Relaxed structures: Pnma PtSi(100) on F-43m BeS(111)B

2 cells of PtSi(100) on 4 of BeS(111)B, with [011] along [10-1]; the film is strained by +0.4% and −4.6% in the plane and +2.9% along its normal. The learned potential PET-MAD placed the film on the substrate, for up to three pairs of terminations. DFT then relaxed up to 6 Å on each side of the interface, with the rest of the substrate held and the rest of the film rigid, and the same atoms of each slab alone.

The interface (32 Be, 20 Pt, 32 S and 20 Si atoms), relaxed in r2SCAN+rVV10:
104
Lattice="6.8798 0 0 -3.4399 5.9581 0 0 0 50.4" pbc="T T F"
Be 1.721 1.104 7.462
S -0.061 1.952 7.547
S 3.503 1.951 7.547
Be 0.097 3.919 7.461
Be 3.347 3.92 7.462
S 1.722 5.04 7.547
S -1.717 4.966 7.568
Be -0.001 1.982 9.649
Be 3.446 1.982 9.649
Be 1.723 4.965 9.649
Be -1.718 4.963 9.738
S -0.001 0.001 10.383
S 3.446 0 10.382
S 1.723 2.977 10.388
S 5.162 2.973 10.383
Be 0 0 12.482
Be 3.44 0 12.482
Be -1.72 2.979 12.482
Be 1.72 2.979 12.482
S 1.72 0.993 13.184
S 5.16 0.993 13.184
S 0 3.972 13.184
S 3.44 3.972 13.184
Be 1.72 0.993 15.29
Be 5.16 0.993 15.29
Be 0 3.972 15.29
Be 3.44 3.972 15.29
S 0 1.986 15.992
S 3.44 1.986 15.992
S -1.72 4.965 15.992
S 1.72 4.965 15.992
Be 0 1.986 18.099
Be 3.44 1.986 18.099
Be -1.72 4.965 18.099
Be 1.72 4.965 18.099
S 0 0 18.801
S 3.44 0 18.801
S -1.72 2.979 18.801
S 1.72 2.979 18.801
Be 0 0 20.908
Be 3.44 0 20.908
Be -1.72 2.979 20.908
Be 1.72 2.979 20.908
S 1.72 0.993 21.61
S 5.16 0.993 21.61
S 0 3.972 21.61
S 3.44 3.972 21.61
Be 1.726 0.991 23.716
Be 5.151 0.99 23.697
Be 0 3.981 23.716
Be 3.443 3.975 23.715
S -0.014 1.98 24.403
S 3.45 1.987 24.402
S -1.72 4.967 24.431
S 1.725 4.976 24.402
Be 3.439 1.899 26.506
Be -0.002 1.988 26.493
Be -1.623 5.025 26.545
Be 1.642 5.012 26.506
S 1.718 2.981 27.079
S -1.722 2.993 27.222
S -3.433 5.955 27.223
S 3.46 0.014 27.302
Be 1.636 2.933 29.057
Si -0.003 0.012 29.485
Si -1.712 2.985 29.482
Pt 4.852 0.828 30.373
Pt 3.161 3.817 30.502
Pt 1.785 1.203 30.635
Pt 0.214 3.931 30.635
Si -1.76 4.945 31.477
Si -0.244 1.85 31.575
Si 3.346 1.923 32.352
Si 1.62 4.91 32.355
Pt 3.685 4.111 33.346
Pt 5.37 1.109 33.431
Pt 1.383 0.779 33.477
Pt -0.349 3.777 33.478
Si 1.719 2.973 34.4
Si -0.032 5.937 34.441
Si 5.125 2.959 35.26
Si 3.405 5.938 35.26
Pt 4.776 0.782 36.242
Pt 3.056 3.761 36.242
Pt 1.924 1.122 36.321
Pt 0.204 4.101 36.321
Si -0.142 1.921 37.298
Si -1.862 4.9 37.298
Si 3.267 1.901 38.183
Si 1.547 4.88 38.183
Pt 5.331 1.109 39.084
Pt 3.611 4.089 39.084
Pt 1.309 0.773 39.17
Pt -0.411 3.752 39.17
Si 1.648 2.952 40.26
Si -0.072 5.931 40.26
Si 5.14 2.974 41.075
Si 3.42 5.953 41.075
Pt 4.858 0.825 41.963
Pt 3.138 3.804 41.963
Pt 1.907 1.108 42.091
Pt 0.187 4.087 42.091
Si -0.139 1.914 42.973
Si -1.859 4.893 42.973

The slab of F-43m BeS(111)B alone (32 Be and 32 S atoms), relaxed in r2SCAN+rVV10:
64
Lattice="6.8798 0 0 -3.4399 5.9581 0 0 0 33.6" pbc="T T F"
Be 1.721 1.104 6.676
Be 0.097 3.919 6.675
Be 3.347 3.92 6.676
S -0.061 1.952 6.761
S 3.503 1.951 6.76
S -1.717 4.966 6.781
S 1.722 5.04 6.761
Be -0.001 1.982 8.863
Be 3.446 1.982 8.862
Be 1.723 4.965 8.862
Be -1.718 4.963 8.952
S -0.001 0.001 9.596
S 3.446 0 9.596
S 1.723 2.977 9.602
S 5.162 2.973 9.597
Be 0 0 11.695
Be 3.44 0 11.695
Be -1.72 2.979 11.695
Be 1.72 2.979 11.695
S 1.72 0.993 12.398
S 5.16 0.993 12.398
S 0 3.972 12.398
S 3.44 3.972 12.398
Be 1.72 0.993 14.504
Be 5.16 0.993 14.504
Be 0 3.972 14.504
Be 3.44 3.972 14.504
S 0 1.986 15.206
S 3.44 1.986 15.206
S -1.72 4.965 15.206
S 1.72 4.965 15.206
Be 0 1.986 17.313
Be 3.44 1.986 17.313
Be -1.72 4.965 17.313
Be 1.72 4.965 17.313
S 0 0 18.015
S 3.44 0 18.015
S -1.72 2.979 18.015
S 1.72 2.979 18.015
Be 0 0 20.121
Be 3.44 0 20.121
Be -1.72 2.979 20.121
Be 1.72 2.979 20.121
S 1.72 0.993 20.823
S 5.16 0.993 20.823
S 0 3.972 20.823
S 3.44 3.972 20.823
Be 1.714 0.992 22.926
Be 5.162 0.992 22.926
Be -0.002 3.973 22.922
Be 3.438 3.978 22.926
S -0.002 1.986 23.605
S -1.723 4.967 23.606
S 1.719 4.967 23.605
S 3.438 1.987 23.676
Be -0.004 1.872 25.692
Be -1.825 5.026 25.692
Be 1.817 5.025 25.692
Be 3.436 1.988 25.777
S 6.876 0.002 26.503
S -1.689 3.001 26.51
S 1.681 3.001 26.51
S -0.004 5.92 26.511
Be -0.004 3.974 26.928

The strained slab of Pnma PtSi(100) alone (20 Pt and 20 Si atoms), relaxed in r2SCAN+rVV10:
40
Lattice="6.8798 0 0 -3.4399 5.9581 0 0 0 26.88" pbc="T T F"
Si 0 0.002 6.785
Si 5.15 2.975 6.793
Pt 4.824 0.796 7.662
Pt 3.097 3.786 7.661
Pt 0.131 4.048 7.849
Pt 1.858 1.073 7.851
Si -0.148 1.899 8.714
Si -1.87 4.88 8.714
Si 3.37 1.941 9.513
Si 1.652 4.921 9.511
Pt 5.427 1.139 10.615
Pt 3.707 4.119 10.615
Pt 1.404 0.802 10.711
Pt -0.318 3.78 10.709
Si 3.459 0.003 11.601
Si 1.738 2.983 11.601
Si 5.141 2.958 12.47
Si 3.421 5.937 12.47
Pt 4.793 0.781 13.452
Pt 1.94 1.121 13.53
Pt 3.073 3.76 13.452
Pt 0.221 4.101 13.53
Si -0.126 1.921 14.508
Si -1.846 4.9 14.508
Si 3.284 1.901 15.393
Si 1.564 4.88 15.393
Pt 5.347 1.109 16.294
Pt 3.627 4.088 16.294
Pt 1.326 0.772 16.379
Pt -0.394 3.751 16.379
Si 1.665 2.952 17.469
Si -0.055 5.931 17.469
Si 5.156 2.974 18.284
Si 3.436 5.953 18.284
Pt 4.875 0.824 19.172
Pt 3.155 3.803 19.172
Pt 1.924 1.107 19.3
Pt 0.204 4.086 19.3
Si -0.123 1.913 20.182
Si -1.843 4.892 20.182
